Relaxed point defects in YPt5Al (P4/mmm)

Each is one defect in a periodic cell, named by the atoms that it adds and removes. Nearby atoms may have rearranged, and its site needn't be the most stable one. Unless it was free, the lattice is the bulk crystal's, which may come from another functional.

One Y vacancy (Al8Pt40Y7), relaxed in r2SCAN:
55
Lattice="0 -8.0541 7.2706 -8.0541 0 7.2706 -16.1081 -16.1081 14.5412" pbc="T T T"
Pt -1.974 -4.011 5.154
Pt -4.011 -1.974 5.154
Y -4.014 -8.051 7.27
Y -8.043 -8.043 7.27
Pt -6.03 -6.03 7.27
Y -8.051 -4.014 7.27
Pt -8.035 -10.064 9.407
Pt -4.016 -10.065 9.403
Pt -10.063 -8.035 9.407
Pt -6.024 -8.041 9.407
Pt -8.041 -6.024 9.407
Pt -10.065 -4.016 9.403
Al -10.043 -10.043 10.921
Al -6.036 -10.027 10.94
Al -10.027 -6.036 10.94
Pt -10.065 -12.07 12.409
Pt -6.027 -12.056 12.432
Pt -12.07 -10.065 12.409
Pt -12.056 -6.027 12.432
Pt -8.042 -9.972 12.489
Pt -9.972 -8.042 12.489
Pt -6.096 -8.02 12.465
Pt -8.02 -6.096 12.465
Pt -16.007 -16.007 14.541
Y -12.144 -16.023 14.541
Pt -10.08 -14.084 14.541
Y -16.023 -12.144 14.541
Y -12.114 -12.114 14.541
Pt -14.084 -10.08 14.541
Pt -10.044 -10.044 14.541
Pt -16.096 -18.026 16.593
Pt -18.026 -16.096 16.593
Pt -14.15 -16.074 16.617
Pt -16.074 -14.15 16.617
Pt -12.065 -18.082 16.657
Pt -12.056 -14.078 16.709
Pt -18.082 -12.065 16.657
Pt -14.078 -12.056 16.709
Al -14.09 -18.081 18.142
Al -18.081 -14.09 18.142
Al -18.097 -18.097 18.161
Al -14.081 -14.081 18.175
Pt -14.078 -20.11 19.643
Pt -20.11 -14.078 19.643
Pt -16.089 -18.118 19.675
Pt -18.118 -16.089 19.675
Pt -14.078 -16.096 19.674
Pt -16.096 -14.078 19.674
Pt -18.059 -22.172 21.811
Y -20.109 -20.109 21.811
Pt -22.172 -18.059 21.811
Pt -18.096 -18.096 21.811
Pt -20.11 -22.135 23.92
Pt -22.135 -20.11 23.92
Al -22.135 -22.135 25.448

One Pt vacancy (Al8Pt39Y8), relaxed in r2SCAN:
55
Lattice="0 -8.0541 7.2706 -8.0541 0 7.2706 -16.1081 -16.1081 14.5412" pbc="T T T"
Al -2.014 -2.014 3.635
Pt -1.999 -4.028 5.147
Pt -4.028 -1.999 5.147
Pt -6.041 -6.041 7.271
Pt -8.053 -10.082 9.394
Pt -4.028 -10.082 9.394
Pt -10.082 -8.053 9.394
Pt -6.041 -8.06 9.381
Pt -8.06 -6.041 9.381
Pt -10.082 -4.028 9.394
Al -10.068 -10.068 10.906
Al -6.041 -10.068 10.906
Al -10.068 -6.041 10.906
Al -6.041 -6.041 10.888
Pt -10.082 -12.082 12.418
Pt -6.041 -12.075 12.43
Pt -12.082 -10.082 12.418
Pt -8.053 -10.053 12.418
Pt -10.053 -8.053 12.418
Pt -6.041 -8.051 12.383
Pt -12.075 -6.041 12.43
Pt -8.051 -6.041 12.383
Y -16.046 -16.046 14.541
Y -12.143 -16.046 14.541
Pt -10.096 -14.095 14.541
Y -16.046 -12.143 14.541
Y -12.143 -12.143 14.541
Y -8.062 -12.074 14.541
Pt -14.095 -10.096 14.541
Pt -10.068 -10.068 14.541
Y -12.074 -8.062 14.541
Pt -16.107 -18.107 16.664
Pt -12.082 -18.107 16.664
Pt -18.107 -16.107 16.664
Pt -14.095 -16.105 16.699
Pt -16.105 -14.095 16.699
Pt -12.084 -14.095 16.699
Pt -18.107 -12.082 16.664
Pt -14.095 -12.084 16.699
Al -14.095 -18.122 18.176
Al -18.122 -14.095 18.176
Al -14.095 -14.095 18.195
Pt -14.095 -20.139 19.654
Pt -16.107 -18.136 19.689
Pt -18.136 -16.107 19.689
Pt -14.095 -16.114 19.701
Pt -20.139 -14.095 19.654
Pt -16.114 -14.095 19.701
Pt -18.094 -22.149 21.812
Y -20.128 -20.128 21.812
Pt -22.149 -18.094 21.812
Pt -18.122 -18.122 21.812
Y -16.116 -16.116 21.812
Pt -20.129 -22.149 23.923
Pt -22.149 -20.129 23.923

One Al vacancy (Al7Pt40Y8), relaxed in r2SCAN:
55
Lattice="0 -8.0541 7.2706 -8.0541 0 7.2706 -16.1081 -16.1081 14.5412" pbc="T T T"
Al -2.014 -2.014 3.635
Pt -2.017 -4.032 5.138
Pt -4.032 -2.017 5.138
Pt -6.041 -6.041 7.243
Y -4.034 -4.034 7.248
Pt -2.014 -6.041 7.271
Pt -6.041 -2.014 7.271
Pt -8.049 -10.071 9.403
Pt -4.032 -10.071 9.403
Pt -6.041 -8.057 9.399
Pt -10.071 -8.049 9.403
Pt -8.057 -6.041 9.399
Pt -10.071 -4.032 9.403
Al -10.068 -10.068 10.906
Al -6.041 -10.094 10.906
Al -10.094 -6.041 10.906
Al -6.041 -6.041 10.906
Pt -6.041 -12.167 12.34
Pt -12.167 -6.041 12.34
Pt -10.064 -12.086 12.409
Pt -12.086 -10.064 12.409
Pt -8.049 -10.071 12.409
Pt -6.041 -8.057 12.412
Pt -10.071 -8.049 12.409
Pt -8.057 -6.041 12.412
Pt -10.068 -14.095 14.541
Y -8.047 -12.088 14.519
Pt -14.095 -10.068 14.541
Pt -10.068 -10.068 14.541
Y -12.088 -8.047 14.519
Y -16.101 -16.101 14.564
Y -12.088 -16.101 14.564
Pt -14.095 -14.095 14.569
Y -16.101 -12.088 14.564
Y -12.088 -12.088 14.564
Pt -16.103 -18.118 16.674
Pt -12.086 -18.118 16.674
Pt -18.118 -16.103 16.674
Pt -14.095 -16.022 16.743
Pt -16.022 -14.095 16.743
Pt -12.167 -14.095 16.743
Pt -14.095 -12.167 16.743
Pt -18.118 -12.086 16.674
Al -14.095 -18.096 18.176
Al -18.096 -14.095 18.176
Pt -14.095 -16.022 19.61
Pt -16.022 -14.095 19.61
Pt -14.095 -20.132 19.683
Pt -16.103 -18.118 19.679
Pt -18.118 -16.103 19.679
Pt -20.132 -14.095 19.683
Pt -18.122 -18.122 21.812
Y -16.101 -16.101 21.789
Pt -20.132 -22.149 23.941
Pt -22.149 -20.132 23.941
